Relaxed structures from a DFT study of S at the (10-12)[1-210] symmetric tilt grain boundary in hcp Ru

They can include metastable forms and reference structures, such as a clean host or a free molecule. Learned potentials proposed many of the starting structures, and made any amorphous part.

A periodic cell (127 Ru and 1 S atoms), relaxed in r2SCAN with the first 24 atoms held:
128
Lattice="5.4082 6.3328 0 -5.4082 6.3328 0 0 0 25.3881" pbc="T T T"
Ru 0 1.257 0
Ru -2.704 3.847 0
Ru 0 3.847 0
Ru 2.704 3.847 0
Ru -2.704 7.59 0
Ru 0 7.59 0
Ru 2.704 7.59 0
Ru 0 10.18 0
Ru -4.056 5.699 1.309
Ru -1.352 5.699 1.309
Ru 1.352 5.699 1.309
Ru 4.056 5.699 1.309
Ru -1.352 2.967 1.952
Ru 1.352 2.968 1.952
Ru -1.352 9.3 1.952
Ru 1.352 9.3 1.952
Ru -1.352 2.967 23.436
Ru 1.352 2.968 23.436
Ru -1.352 9.3 23.436
Ru 1.352 9.3 23.436
Ru -4.056 5.699 24.079
Ru -1.352 5.699 24.079
Ru 1.352 5.699 24.079
Ru 4.056 5.699 24.079
Ru 0 0.97 2.926
Ru -2.704 7.303 2.925
Ru 0.001 7.303 2.926
Ru 2.705 7.305 2.925
Ru -2.704 4.724 3.447
Ru 0.001 4.722 3.45
Ru 0 11.055 3.45
Ru 2.705 4.724 3.451
Ru -1.351 2.732 4.536
Ru 1.353 2.732 4.538
Ru -1.354 9.064 4.539
Ru 1.35 9.064 4.536
Ru -4.055 6.475 5.033
Ru -1.352 6.475 5.034
Ru 1.354 6.474 5.034
Ru 4.056 6.474 5.034
Ru -2.703 4.463 6.08
Ru 0.003 4.463 6.082
Ru 2.705 4.455 6.096
Ru -0.001 10.796 6.083
Ru 0.002 1.863 6.629
Ru -2.703 8.194 6.635
Ru 0 8.196 6.629
Ru 2.705 8.194 6.626
Ru -4.059 6.185 7.677
Ru -1.347 6.186 7.677
Ru 1.348 6.181 7.686
Ru 4.062 6.18 7.686
Ru -1.349 3.593 8.165
Ru 1.354 3.599 8.192
Ru -1.351 9.932 8.191
Ru 1.352 9.926 8.165
Ru 2.706 7.93 9.242
Ru 0.005 1.603 9.261
Ru -2.702 7.934 9.277
Ru -0.002 7.936 9.261
Ru 2.706 5.343 9.782
Ru -2.703 5.364 9.781
Ru -0.005 5.358 9.817
Ru 0.007 11.691 9.816
Ru -1.364 3.366 10.729
Ru 1.367 9.699 10.729
Ru 1.362 3.331 10.813
Ru -1.359 9.663 10.814
Ru -4.057 6.981 11.381
Ru -1.347 6.981 11.382
Ru 1.364 6.957 11.382
Ru 4.049 6.957 11.382
Ru -0.12 2.474 12.695
Ru -2.701 5.094 12.691
Ru -0.003 5.068 12.693
Ru 2.707 5.076 12.694
Ru 0.124 8.807 12.695
Ru 2.706 8.819 12.694
S -2.701 8.998 12.692
Ru 0.009 11.399 12.694
Ru -4.057 6.978 14.007
Ru -1.347 6.978 14.008
Ru 1.364 6.955 14.005
Ru 4.049 6.955 14.006
Ru 1.364 3.331 14.574
Ru -1.359 9.664 14.573
Ru -1.365 3.366 14.659
Ru 1.368 9.7 14.659
Ru 2.706 5.344 15.606
Ru -2.702 5.364 15.61
Ru -0.004 5.358 15.572
Ru 0.008 11.69 15.573
Ru 0.005 1.604 16.126
Ru -2.703 7.934 16.11
Ru -0.001 7.936 16.126
Ru 2.706 7.93 16.144
Ru -1.349 3.592 17.223
Ru 1.354 3.598 17.195
Ru -1.352 9.93 17.196
Ru 1.351 9.925 17.223
Ru -4.059 6.187 17.711
Ru -1.347 6.187 17.71
Ru 1.349 6.181 17.702
Ru 4.062 6.181 17.702
Ru 0.002 1.862 18.76
Ru -2.703 8.194 18.754
Ru 0.001 8.195 18.76
Ru 2.706 8.193 18.763
Ru -2.703 4.463 19.306
Ru 0.003 4.463 19.304
Ru 2.705 4.455 19.29
Ru -0.002 10.795 19.303
Ru -4.055 6.474 20.355
Ru -1.351 6.474 20.354
Ru 1.353 6.473 20.354
Ru 4.057 6.473 20.354
Ru 1.354 2.732 20.849
Ru -1.353 9.065 20.849
Ru -1.35 2.731 20.852
Ru 1.352 9.065 20.852
Ru -2.704 4.723 21.942
Ru 0.001 4.722 21.939
Ru 2.705 4.722 21.939
Ru 0.001 11.055 21.939
Ru -0.001 0.971 22.462
Ru -2.704 7.302 22.461
Ru 0.001 7.303 22.461
Ru 2.704 7.304 22.461

A periodic cell (127 Ru and 1 S atoms), relaxed in r2SCAN with the first 24 atoms held:
128
Lattice="5.4082 6.3328 0 -5.4082 6.3328 0 0 0 25.3881" pbc="T T T"
Ru 0 1.257 0
Ru -2.704 3.847 0
Ru 0 3.847 0
Ru 2.704 3.847 0
Ru -2.704 7.59 0
Ru 0 7.59 0
Ru 2.704 7.59 0
Ru 0 10.18 0
Ru -4.056 5.699 1.309
Ru -1.352 5.699 1.309
Ru 1.352 5.699 1.309
Ru 4.056 5.699 1.309
Ru -1.352 2.967 1.952
Ru 1.352 2.968 1.952
Ru -1.352 9.3 1.952
Ru 1.352 9.3 1.952
Ru -1.352 2.967 23.436
Ru 1.352 2.968 23.436
Ru -1.352 9.3 23.436
Ru 1.352 9.3 23.436
Ru -4.056 5.699 24.079
Ru -1.352 5.699 24.079
Ru 1.352 5.699 24.079
Ru 4.056 5.699 24.079
Ru 0.001 0.967 2.924
Ru -2.704 7.303 2.926
Ru 0.001 7.302 2.925
Ru 2.704 7.301 2.922
Ru -2.702 4.721 3.446
Ru 0 4.72 3.446
Ru 2.704 4.72 3.445
Ru 0.002 11.053 3.446
Ru -1.352 2.726 4.538
Ru 1.352 2.728 4.531
Ru -1.35 9.056 4.533
Ru 1.354 9.061 4.531
Ru -4.056 6.469 5.029
Ru -1.351 6.465 5.027
Ru 1.353 6.469 5.03
Ru 4.057 6.473 5.026
Ru -2.704 4.455 6.075
Ru 0.002 4.455 6.078
Ru 2.699 4.459 6.07
Ru 0.004 10.793 6.069
Ru 0.001 1.852 6.626
Ru -2.704 8.191 6.623
Ru 0.006 8.188 6.623
Ru 2.706 8.182 6.624
Ru -4.046 6.191 7.693
Ru -1.35 6.18 7.673
Ru 1.36 6.173 7.687
Ru 4.06 6.166 7.688
Ru -1.354 9.921 8.131
Ru 1.36 9.919 8.147
Ru -1.351 3.582 8.157
Ru 1.351 3.582 8.158
Ru -0.004 1.583 9.259
Ru -2.734 7.909 9.265
Ru 0.016 7.918 9.267
Ru 2.708 7.904 9.256
Ru -2.695 5.348 9.773
Ru 2.713 5.312 9.805
Ru -0.003 5.355 9.771
Ru -0.007 11.647 9.819
S -1.129 9.655 10.505
Ru -1.339 3.358 10.737
Ru 1.29 3.358 10.734
Ru 1.435 9.68 10.724
Ru -4.063 6.943 11.403
Ru -1.357 6.855 11.425
Ru 1.364 6.936 11.406
Ru 4.052 6.92 11.422
Ru -2.658 8.859 12.579
Ru -0.056 8.858 12.594
Ru -0.034 2.479 12.697
Ru -2.704 5.068 12.746
Ru 2.731 8.815 12.693
Ru 0.004 5.063 12.751
Ru 2.682 5.13 12.826
Ru 0.021 11.472 12.834
Ru -4.022 7.029 13.998
Ru -1.35 7.001 14.004
Ru 1.328 7.025 14.007
Ru 4.054 7.002 14.037
Ru 1.37 3.349 14.612
Ru -1.356 9.691 14.614
Ru 1.336 9.681 14.619
Ru -1.354 3.363 14.657
Ru -2.712 5.358 15.607
Ru 0.008 5.356 15.606
Ru 2.699 5.361 15.612
Ru 0.006 11.692 15.609
Ru 0.008 1.612 16.149
Ru -2.701 7.944 16.138
Ru -0.003 7.943 16.137
Ru 2.697 7.945 16.151
Ru -1.352 3.604 17.223
Ru 1.353 3.609 17.212
Ru -1.352 9.944 17.212
Ru 1.351 9.941 17.215
Ru -4.054 6.194 17.718
Ru -1.352 6.193 17.714
Ru 1.349 6.194 17.719
Ru 4.057 6.199 17.715
Ru 0.002 1.872 18.772
Ru -2.702 8.206 18.77
Ru -0.001 8.206 18.77
Ru 2.703 8.205 18.773
Ru -2.705 4.47 19.311
Ru 0.002 4.47 19.31
Ru 2.704 4.468 19.307
Ru 0 10.802 19.307
Ru -4.056 6.48 20.36
Ru -1.352 6.479 20.357
Ru 1.351 6.479 20.36
Ru 4.056 6.479 20.359
Ru -1.352 2.737 20.857
Ru 1.353 2.737 20.855
Ru -1.352 9.071 20.856
Ru 1.351 9.07 20.856
Ru -2.703 4.726 21.944
Ru 0.001 4.726 21.943
Ru 2.705 4.727 21.943
Ru 0 11.06 21.943
Ru 0 0.974 22.467
Ru -2.703 7.307 22.467
Ru -0.001 7.306 22.467
Ru 2.705 7.307 22.466

A periodic cell (128 Ru and 1 S atoms), relaxed in r2SCAN with the first 24 atoms held:
129
Lattice="5.4082 6.3328 0 -5.4082 6.3328 0 0 0 25.3881" pbc="T T T"
Ru 0 1.257 0
Ru -2.704 3.847 0
Ru 0 3.847 0
Ru 2.704 3.847 0
Ru -2.704 7.59 0
Ru 0 7.59 0
Ru 2.704 7.59 0
Ru 0 10.18 0
Ru -4.056 5.699 1.309
Ru -1.352 5.699 1.309
Ru 1.352 5.699 1.309
Ru 4.056 5.699 1.309
Ru -1.352 2.967 1.952
Ru 1.352 2.968 1.952
Ru -1.352 9.3 1.952
Ru 1.352 9.3 1.952
Ru -1.352 2.967 23.436
Ru 1.352 2.968 23.436
Ru -1.352 9.3 23.436
Ru 1.352 9.3 23.436
Ru -4.056 5.699 24.079
Ru -1.352 5.699 24.079
Ru 1.352 5.699 24.079
Ru 4.056 5.699 24.079
Ru 0 0.976 2.899
Ru -2.705 7.309 2.898
Ru 0.002 7.308 2.898
Ru 2.705 7.309 2.9
Ru -2.704 4.731 3.428
Ru 0.002 4.731 3.427
Ru 2.705 4.727 3.43
Ru 0.001 11.06 3.43
Ru -1.352 2.738 4.511
Ru 1.352 2.74 4.509
Ru -1.352 9.071 4.508
Ru 1.353 9.072 4.509
Ru -4.057 6.482 4.995
Ru -1.351 6.481 4.986
Ru 1.354 6.483 4.995
Ru 4.056 6.486 4.994
Ru -2.701 4.472 6.039
Ru -0.001 4.472 6.039
Ru 2.708 4.467 6.043
Ru -0.001 10.8 6.043
Ru -0.001 1.872 6.579
Ru -2.706 8.201 6.578
Ru 0.004 8.201 6.577
Ru 2.708 8.206 6.579
Ru -4.063 6.191 7.625
Ru -1.351 6.204 7.594
Ru 1.361 6.192 7.626
Ru 4.057 6.186 7.633
Ru -1.35 3.612 8.123
Ru 1.354 3.601 8.114
Ru -1.35 9.944 8.119
Ru 1.354 9.933 8.114
Ru -0.001 1.604 9.195
Ru -2.698 7.935 9.183
Ru -0.003 7.936 9.184
Ru 2.709 7.936 9.195
Ru -2.702 5.353 9.685
Ru 0 5.354 9.686
Ru 2.711 5.367 9.733
Ru -0.003 11.7 9.733
Ru -1.35 3.35 10.702
Ru 1.345 3.349 10.67
Ru -1.35 9.697 10.702
Ru 1.363 9.683 10.671
Ru -4.101 7.075 11.306
Ru -1.349 7.071 11.277
Ru 1.402 7.075 11.306
Ru 4.059 6.973 11.373
Ru -2.881 5.065 12.249
Ru 0.184 5.065 12.249
Ru 0.015 2.481 12.69
Ru 2.721 5.093 12.692
Ru -2.703 8.836 12.682
Ru 0.005 8.836 12.682
Ru 2.695 8.813 12.691
Ru -0.009 11.425 12.689
S -1.348 4.981 13.77
Ru -4.047 6.947 13.992
Ru 1.348 6.948 13.992
Ru 4.059 6.929 14.022
Ru -1.349 7.145 14.103
Ru 1.373 3.317 14.677
Ru 1.336 9.65 14.677
Ru -1.35 9.756 14.652
Ru -1.35 3.118 14.818
Ru 2.679 5.336 15.642
Ru 0.029 11.668 15.642
Ru -2.718 5.336 15.731
Ru 0.019 5.338 15.732
Ru 0.036 1.543 16.2
Ru -2.722 7.932 16.173
Ru 0.021 7.932 16.174
Ru 2.672 7.875 16.2
Ru -1.351 9.918 17.247
Ru -1.351 3.566 17.318
Ru 1.35 3.586 17.261
Ru 1.356 9.919 17.26
Ru 4.058 6.163 17.746
Ru -4.059 6.174 17.784
Ru -1.351 6.171 17.782
Ru 1.358 6.174 17.784
Ru 0.007 1.842 18.812
Ru -2.701 8.178 18.8
Ru 0 8.178 18.801
Ru 2.7 8.175 18.813
Ru 2.705 4.445 19.338
Ru 0 10.778 19.338
Ru -2.709 4.45 19.356
Ru 0.006 4.45 19.356
Ru -4.056 6.466 20.399
Ru -1.351 6.469 20.4
Ru 1.352 6.466 20.399
Ru 4.056 6.465 20.391
Ru -1.351 2.725 20.878
Ru 1.356 2.726 20.877
Ru -1.351 9.061 20.877
Ru 1.351 9.059 20.876
Ru -2.703 4.719 21.964
Ru 0.001 4.719 21.964
Ru 2.706 4.72 21.96
Ru 0 11.053 21.959
Ru 0 0.969 22.483
Ru -2.703 7.304 22.49
Ru -0.001 7.304 22.491
Ru 2.705 7.301 22.483

A periodic cell (127 Ru and 1 S atoms), relaxed in r2SCAN with the first 24 atoms held:
128
Lattice="5.4082 6.3328 0 -5.4082 6.3328 0 0 0 25.3881" pbc="T T T"
Ru 0 1.257 0
Ru -2.704 3.847 0
Ru 0 3.847 0
Ru 2.704 3.847 0
Ru -2.704 7.59 0
Ru 0 7.59 0
Ru 2.704 7.59 0
Ru 0 10.18 0
Ru -4.056 5.699 1.309
Ru -1.352 5.699 1.309
Ru 1.352 5.699 1.309
Ru 4.056 5.699 1.309
Ru -1.352 2.967 1.952
Ru 1.352 2.968 1.952
Ru -1.352 9.3 1.952
Ru 1.352 9.3 1.952
Ru -1.352 2.967 23.436
Ru 1.352 2.968 23.436
Ru -1.352 9.3 23.436
Ru 1.352 9.3 23.436
Ru -4.056 5.699 24.079
Ru -1.352 5.699 24.079
Ru 1.352 5.699 24.079
Ru 4.056 5.699 24.079
Ru -0.002 0.975 2.918
Ru -2.707 7.309 2.915
Ru 0 7.309 2.915
Ru 2.704 7.303 2.93
Ru -0.004 4.73 3.441
Ru 0.001 11.064 3.442
Ru -2.704 4.722 3.452
Ru 2.702 4.727 3.45
Ru -1.354 2.734 4.536
Ru 1.348 2.744 4.53
Ru -1.355 9.077 4.53
Ru 1.348 9.071 4.533
Ru -4.061 6.49 5.017
Ru -1.353 6.491 5.014
Ru 1.349 6.484 5.027
Ru 4.057 6.484 5.028
Ru -2.711 4.478 6.066
Ru -0.009 4.476 6.07
Ru 2.695 4.48 6.077
Ru -0.001 10.805 6.073
Ru 0.01 1.893 6.641
Ru -2.71 8.215 6.626
Ru -0.008 8.222 6.636
Ru 2.703 8.189 6.633
Ru -4.043 6.208 7.662
Ru -1.372 6.208 7.653
Ru 1.339 6.206 7.663
Ru 4.055 6.189 7.697
Ru 1.325 3.589 8.147
Ru -1.339 9.893 8.134
Ru -1.356 3.615 8.156
Ru 1.354 9.944 8.157
Ru 2.696 7.962 9.247
Ru 0.009 1.639 9.29
Ru -2.714 7.975 9.281
Ru 0.003 7.951 9.277
Ru -0.083 5.403 9.733
Ru -2.677 5.381 9.769
S 3.06 5.48 9.775
Ru 0.101 11.727 9.76
Ru -1.353 3.376 10.743
Ru 1.394 3.598 10.739
Ru 1.371 9.713 10.735
Ru -1.35 9.799 10.744
Ru -4.047 6.914 11.43
Ru -1.357 6.94 11.42
Ru 1.337 6.894 11.396
Ru 4.062 6.91 11.411
Ru 0.055 2.47 12.624
Ru 0.035 8.774 12.644
Ru -2.693 5.052 12.734
Ru -2.709 8.808 12.657
Ru 2.699 8.784 12.67
Ru 0.004 5.04 12.76
Ru 0.018 11.364 12.776
Ru 2.719 5.031 12.899
Ru -4.044 6.969 14.027
Ru -1.347 6.966 14.029
Ru 1.357 6.969 14.03
Ru 4.077 6.983 14.034
Ru -1.336 3.316 14.619
Ru 1.357 3.321 14.636
Ru -1.339 9.648 14.628
Ru 1.359 9.655 14.637
Ru -2.692 5.323 15.608
Ru 0.004 5.324 15.608
Ru 2.716 5.319 15.606
Ru 0.008 11.656 15.606
Ru 0.003 1.575 16.147
Ru -2.695 7.907 16.143
Ru 0.011 7.908 16.145
Ru 2.714 7.913 16.146
Ru -1.344 3.58 17.216
Ru 1.358 3.577 17.222
Ru -1.346 9.91 17.219
Ru 1.357 9.912 17.221
Ru -4.05 6.169 17.718
Ru -1.347 6.168 17.719
Ru 1.359 6.168 17.72
Ru 4.063 6.167 17.72
Ru 0.006 1.849 18.773
Ru -2.699 8.183 18.772
Ru 0.005 8.181 18.772
Ru 2.71 8.182 18.771
Ru -2.699 4.448 19.31
Ru 0.004 4.447 19.309
Ru 2.71 4.45 19.31
Ru 0.004 10.779 19.308
Ru -4.053 6.463 20.36
Ru -1.348 6.463 20.361
Ru 1.356 6.463 20.36
Ru 4.06 6.464 20.361
Ru -1.349 2.724 20.857
Ru 1.355 2.724 20.857
Ru -1.349 9.056 20.857
Ru 1.355 9.057 20.856
Ru -2.702 4.717 21.943
Ru 0.002 4.716 21.943
Ru 2.706 4.717 21.943
Ru 0.002 11.05 21.943
Ru 0.002 0.967 22.465
Ru -2.703 7.3 22.466
Ru 0.001 7.3 22.465
Ru 2.705 7.3 22.466

A periodic cell (127 Ru and 1 S atoms), relaxed in r2SCAN with the first 24 atoms held:
128
Lattice="5.4082 6.3328 0 -5.4082 6.3328 0 0 0 25.3881" pbc="T T T"
Ru 0 1.257 0
Ru -2.704 3.847 0
Ru 0 3.847 0
Ru 2.704 3.847 0
Ru -2.704 7.59 0
Ru 0 7.59 0
Ru 2.704 7.59 0
Ru 0 10.18 0
Ru -4.056 5.699 1.309
Ru -1.352 5.699 1.309
Ru 1.352 5.699 1.309
Ru 4.056 5.699 1.309
Ru -1.352 2.967 1.952
Ru 1.352 2.968 1.952
Ru -1.352 9.3 1.952
Ru 1.352 9.3 1.952
Ru -1.352 2.967 23.436
Ru 1.352 2.968 23.436
Ru -1.352 9.3 23.436
Ru 1.352 9.3 23.436
Ru -4.056 5.699 24.079
Ru -1.352 5.699 24.079
Ru 1.352 5.699 24.079
Ru 4.056 5.699 24.079
Ru 0 0.972 2.913
Ru -2.704 7.304 2.915
Ru 0.001 7.305 2.913
Ru 2.704 7.305 2.91
Ru -2.703 4.725 3.438
Ru 0.001 4.724 3.437
Ru 2.705 4.724 3.435
Ru 0.002 11.057 3.437
Ru -1.352 2.733 4.522
Ru 1.352 2.733 4.524
Ru -1.351 9.066 4.524
Ru 1.352 9.066 4.522
Ru -4.055 6.477 5.014
Ru -1.353 6.477 5.014
Ru 1.352 6.475 5.012
Ru 4.057 6.476 5.011
Ru -2.703 4.459 6.069
Ru -0.003 4.464 6.06
Ru 2.705 4.465 6.056
Ru 0.005 10.796 6.06
Ru 0 1.859 6.606
Ru -2.703 8.195 6.604
Ru 0.002 8.191 6.607
Ru 2.705 8.196 6.605
Ru 1.345 6.19 7.643
Ru 4.065 6.19 7.642
Ru -4.054 6.178 7.66
Ru -1.352 6.178 7.659
Ru -1.35 3.592 8.15
Ru 1.356 3.594 8.133
Ru -1.353 9.926 8.132
Ru 1.354 9.925 8.149
Ru 0.012 1.605 9.233
Ru -2.703 7.931 9.233
Ru -0.008 7.938 9.233
Ru 2.706 7.92 9.228
Ru 2.706 5.341 9.687
Ru -2.702 5.354 9.77
Ru 0.01 5.352 9.768
Ru -0.008 11.685 9.769
Ru 1.341 3.327 10.7
Ru -1.346 3.364 10.731
Ru -1.339 9.66 10.7
Ru 1.348 9.698 10.73
Ru 1.338 7.004 11.334
Ru 4.074 7.006 11.334
Ru -4.052 6.97 11.383
Ru -1.352 6.97 11.382
Ru 0.011 2.489 12.695
Ru -0.026 5.044 12.691
Ru -2.701 5.098 12.692
S 2.706 5.619 12.695
Ru -0.004 8.822 12.694
Ru 2.705 8.832 12.694
Ru -2.704 8.917 12.695
Ru 0.033 11.377 12.691
Ru -4.053 6.968 14.005
Ru -1.352 6.969 14.005
Ru 1.337 7.002 14.052
Ru 4.075 7.005 14.053
Ru 1.341 3.328 14.688
Ru -1.346 3.365 14.657
Ru -1.338 9.659 14.688
Ru 1.35 9.698 14.658
Ru -2.702 5.355 15.62
Ru 0.01 5.351 15.621
Ru -0.008 11.684 15.62
Ru 2.706 5.34 15.702
Ru 0.011 1.604 16.154
Ru -2.703 7.932 16.153
Ru -0.008 7.938 16.153
Ru 2.705 7.921 16.159
Ru -1.351 3.592 17.239
Ru 1.353 9.925 17.239
Ru 1.355 3.593 17.255
Ru -1.353 9.926 17.256
Ru -4.055 6.179 17.729
Ru -1.352 6.179 17.729
Ru 1.345 6.19 17.745
Ru 4.065 6.191 17.745
Ru 0.001 1.858 18.783
Ru -2.702 8.194 18.784
Ru 0.002 8.191 18.782
Ru 2.705 8.195 18.784
Ru -2.703 4.458 19.318
Ru -0.003 4.464 19.326
Ru 2.705 4.465 19.332
Ru 0.005 10.796 19.326
Ru -4.055 6.476 20.374
Ru -1.353 6.476 20.374
Ru 1.352 6.474 20.376
Ru 4.057 6.474 20.377
Ru -1.352 2.733 20.866
Ru 1.352 2.733 20.863
Ru -1.35 9.066 20.864
Ru 1.353 9.066 20.866
Ru -2.703 4.725 21.951
Ru 0.001 4.724 21.951
Ru 2.705 4.724 21.954
Ru 0.002 11.057 21.951
Ru -0.001 0.972 22.474
Ru -2.704 7.304 22.472
Ru 0.001 7.305 22.474
Ru 2.704 7.306 22.476

A periodic cell (127 Ru and 1 S atoms), relaxed in r2SCAN with the first 24 atoms held:
128
Lattice="5.4082 6.3328 0 -5.4082 6.3328 0 0 0 25.3881" pbc="T T T"
Ru 0 1.257 0
Ru -2.704 3.847 0
Ru 0 3.847 0
Ru 2.704 3.847 0
Ru -2.704 7.59 0
Ru 0 7.59 0
Ru 2.704 7.59 0
Ru 0 10.18 0
Ru -4.056 5.699 1.309
Ru -1.352 5.699 1.309
Ru 1.352 5.699 1.309
Ru 4.056 5.699 1.309
Ru -1.352 2.967 1.952
Ru 1.352 2.968 1.952
Ru -1.352 9.3 1.952
Ru 1.352 9.3 1.952
Ru -1.352 2.967 23.436
Ru 1.352 2.968 23.436
Ru -1.352 9.3 23.436
Ru 1.352 9.3 23.436
Ru -4.056 5.699 24.079
Ru -1.352 5.699 24.079
Ru 1.352 5.699 24.079
Ru 4.056 5.699 24.079
Ru 0.001 0.981 2.917
Ru -2.705 7.313 2.919
Ru 0 7.312 2.919
Ru 2.704 7.313 2.917
Ru -2.703 4.738 3.442
Ru 0 4.738 3.442
Ru 2.705 4.737 3.443
Ru 0 11.07 3.443
Ru -1.352 2.75 4.53
Ru 1.35 2.751 4.53
Ru -1.352 9.081 4.539
Ru 1.353 9.084 4.53
Ru -4.056 6.498 5.023
Ru -1.351 6.499 5.026
Ru 1.351 6.498 5.023
Ru 4.056 6.49 5.028
Ru -2.701 4.49 6.073
Ru -0.003 4.489 6.074
Ru 2.698 4.486 6.073
Ru 0.007 10.819 6.073
Ru 0.002 1.891 6.619
Ru -2.706 8.224 6.627
Ru 0.003 8.224 6.627
Ru 2.704 8.224 6.619
Ru -4.051 6.215 7.664
Ru -1.351 6.219 7.682
Ru 1.349 6.215 7.665
Ru 4.057 6.215 7.663
Ru -1.351 3.624 8.165
Ru 1.34 3.637 8.183
Ru -1.35 9.958 8.162
Ru 1.367 9.969 8.182
Ru -2.702 8.011 9.248
Ru -0.005 1.633 9.253
Ru 0 8.011 9.25
Ru 2.711 7.966 9.252
Ru 2.69 5.388 9.74
Ru 0.018 11.721 9.741
Ru -2.705 5.402 9.78
Ru 0.003 5.405 9.783
Ru -1.35 3.379 10.741
Ru -1.351 9.773 10.725
Ru 1.353 3.377 10.753
Ru 1.353 9.709 10.752
Ru -4.13 6.941 11.401
Ru 1.431 6.941 11.401
Ru 4.058 6.913 11.4
S -1.353 6.429 11.645
Ru -2.658 8.728 12.623
Ru -0.04 8.729 12.625
Ru -0.026 2.44 12.688
Ru 2.714 5.007 12.726
Ru 2.736 8.773 12.688
Ru -0.003 11.339 12.726
Ru -2.762 4.996 12.767
Ru 0.063 4.997 12.764
Ru -4.059 6.947 14.02
Ru 1.359 6.948 14.02
Ru 4.058 6.93 14.023
Ru -1.349 6.952 14.076
Ru 1.38 3.295 14.614
Ru -1.35 9.614 14.62
Ru 1.328 9.628 14.614
Ru -1.35 3.31 14.655
Ru -2.716 5.298 15.612
Ru 0.015 5.298 15.612
Ru 2.707 5.299 15.604
Ru 0.001 11.631 15.603
Ru 0.005 1.56 16.138
Ru -2.705 7.889 16.149
Ru 0.004 7.888 16.149
Ru 2.703 7.893 16.138
Ru -1.351 3.556 17.224
Ru 1.353 3.555 17.211
Ru -1.351 9.897 17.222
Ru 1.353 9.888 17.211
Ru 4.058 6.148 17.709
Ru -4.057 6.151 17.719
Ru -1.351 6.151 17.722
Ru 1.355 6.151 17.72
Ru 0.001 1.835 18.769
Ru -2.704 8.165 18.773
Ru 0.002 8.165 18.773
Ru 2.705 8.167 18.769
Ru -2.705 4.437 19.307
Ru 0.002 4.438 19.307
Ru 2.705 4.436 19.306
Ru 0 10.769 19.306
Ru -4.056 6.453 20.36
Ru -1.351 6.452 20.361
Ru 1.353 6.453 20.36
Ru 4.057 6.457 20.362
Ru -1.351 2.714 20.854
Ru 1.354 2.715 20.855
Ru -1.351 9.048 20.857
Ru 1.352 9.048 20.855
Ru -2.703 4.711 21.942
Ru 0.001 4.71 21.942
Ru 2.705 4.711 21.941
Ru 0.001 11.044 21.941
Ru 0 0.964 22.465
Ru -2.703 7.296 22.464
Ru 0 7.296 22.464
Ru 2.705 7.297 22.465

A slab (128 Ru and 1 S atoms), relaxed in r2SCAN with the first 24 atoms held:
129
Lattice="5.4082 6.3328 0 -5.4082 6.3328 0 0 0 37.48" pbc="T T F"
Ru -1.355 2.979 18.369
Ru 1.349 2.979 18.369
Ru -1.355 9.312 18.369
Ru 1.349 9.312 18.369
Ru -4.059 5.704 19.002
Ru -1.355 5.704 19.002
Ru 1.349 5.704 19.002
Ru 4.053 5.704 19.002
Ru -0.003 1.263 20.306
Ru -2.707 3.853 20.322
Ru -0.003 3.853 20.322
Ru 2.701 3.853 20.322
Ru -2.707 7.596 20.306
Ru -0.003 7.596 20.306
Ru 2.701 7.596 20.306
Ru -0.003 10.186 20.322
Ru -4.059 5.711 21.623
Ru -1.355 5.711 21.623
Ru 1.349 5.712 21.623
Ru 4.053 5.711 21.623
Ru -1.355 2.977 22.276
Ru 1.349 2.977 22.276
Ru -1.355 9.31 22.276
Ru 1.349 9.31 22.276
S 1.352 4.093 6.245
Ru -4.056 6.705 6.467
Ru -1.379 6.806 6.487
Ru 1.354 6.788 6.478
Ru 4.086 6.806 6.487
Ru 0.001 2.427 7.401
Ru -2.701 8.759 7.4
Ru 0.016 8.767 7.436
Ru 2.692 8.768 7.436
Ru -2.702 5.085 7.922
Ru -0.032 5.075 7.93
Ru 2.736 5.076 7.931
Ru -0.002 11.417 7.921
Ru -4.056 7.068 8.935
Ru -1.356 7.067 8.966
Ru 1.352 7.092 8.956
Ru 4.061 7.066 8.967
Ru -1.343 3.328 9.51
Ru 1.353 3.332 9.531
Ru -1.36 9.66 9.51
Ru 1.353 9.661 9.514
Ru -2.706 5.324 10.546
Ru 0.001 11.656 10.547
Ru -0.002 5.326 10.562
Ru 2.706 5.326 10.562
Ru -0.001 1.586 11.067
Ru -2.703 7.919 11.068
Ru 0.001 7.924 11.075
Ru 2.702 7.924 11.075
Ru -1.354 3.607 12.139
Ru 1.351 3.613 12.139
Ru -1.352 9.94 12.139
Ru 1.351 9.943 12.144
Ru -4.057 6.193 12.648
Ru -1.352 6.192 12.648
Ru 4.055 6.192 12.648
Ru 1.351 6.198 12.659
Ru -0.002 1.869 13.698
Ru -2.705 8.202 13.698
Ru -0.003 8.203 13.701
Ru 2.705 8.203 13.701
Ru -2.704 4.464 14.236
Ru 0 4.464 14.237
Ru 2.702 4.464 14.237
Ru -0.002 10.797 14.236
Ru -4.058 6.482 15.289
Ru -1.354 6.481 15.288
Ru 1.35 6.479 15.288
Ru 4.054 6.481 15.287
Ru -1.353 2.737 15.787
Ru 1.35 2.736 15.786
Ru -1.355 9.07 15.787
Ru 1.35 9.071 15.789
Ru -2.705 4.728 16.863
Ru -0.002 4.728 16.863
Ru 2.703 4.728 16.862
Ru -0.002 11.06 16.863
Ru -0.002 0.979 17.397
Ru -2.707 7.312 17.397
Ru -0.003 7.313 17.398
Ru 2.702 7.313 17.398
Ru -0.003 0.98 23.231
Ru -2.707 7.313 23.231
Ru -0.003 7.313 23.232
Ru 2.701 7.313 23.231
Ru -2.706 4.73 23.766
Ru -0.002 4.73 23.766
Ru 2.702 4.73 23.766
Ru -0.002 11.063 23.766
Ru -1.354 2.742 24.86
Ru 1.35 2.742 24.86
Ru -1.354 9.075 24.86
Ru 1.35 9.075 24.86
Ru -4.058 6.49 25.33
Ru -1.354 6.49 25.33
Ru 1.35 6.49 25.33
Ru 4.054 6.49 25.33
Ru -2.706 4.472 26.396
Ru -0.002 4.472 26.395
Ru 2.702 4.472 26.395
Ru -0.002 10.805 26.395
Ru -0.002 1.861 26.942
Ru -2.706 8.193 26.942
Ru -0.002 8.193 26.942
Ru 2.703 8.193 26.942
Ru -4.057 6.204 27.968
Ru -1.353 6.204 27.968
Ru 1.351 6.204 27.968
Ru 4.055 6.204 27.968
Ru -1.354 3.608 28.524
Ru 1.35 3.608 28.524
Ru -1.354 9.94 28.524
Ru 1.35 9.94 28.524
Ru -0.002 1.621 29.575
Ru -2.706 7.954 29.575
Ru -0.002 7.954 29.575
Ru 2.702 7.954 29.575
Ru -2.705 5.313 30.03
Ru -0.001 5.312 30.03
Ru 2.704 5.312 30.03
Ru -0.001 11.645 30.03
Ru -1.354 3.325 30.984
Ru 1.35 3.325 30.984
Ru -1.354 9.657 30.984
Ru 1.35 9.658 30.984
